Relaxed crystal structures

Sc2BCl2 (P-3m1), relaxed in r2SCAN+rVV10:
{"group": "P-3m1", "cell": {"a": 3.459, "c": 9.191}, "sites": [["Sc", "2d", "1/3", "2/3", 0.1551], ["B", "1a", 0, 0, 0], ["Cl", "2d", "1/3", "2/3", 0.6678]]}

Sc2BeC2 (I4/mmm), relaxed in r2SCAN+rVV10:
{"group": "I4/mmm", "cell": {"a": 3.319, "c": 11.461}, "sites": [["Sc", "4e", 0, 0, 0.3427], ["Be", "2a", 0, 0, 0], ["C", "4e", 0, 0, 0.1444]]}

Sc2SbCl2 (P-3m1), relaxed in r2SCAN+rVV10:
{"group": "P-3m1", "cell": {"a": 3.89, "c": 9.255}, "sites": [["Sc", "2d", "1/3", "2/3", 0.1866], ["Sb", "1a", 0, 0, 0], ["Cl", "2d", "1/3", "2/3", 0.6574]]}
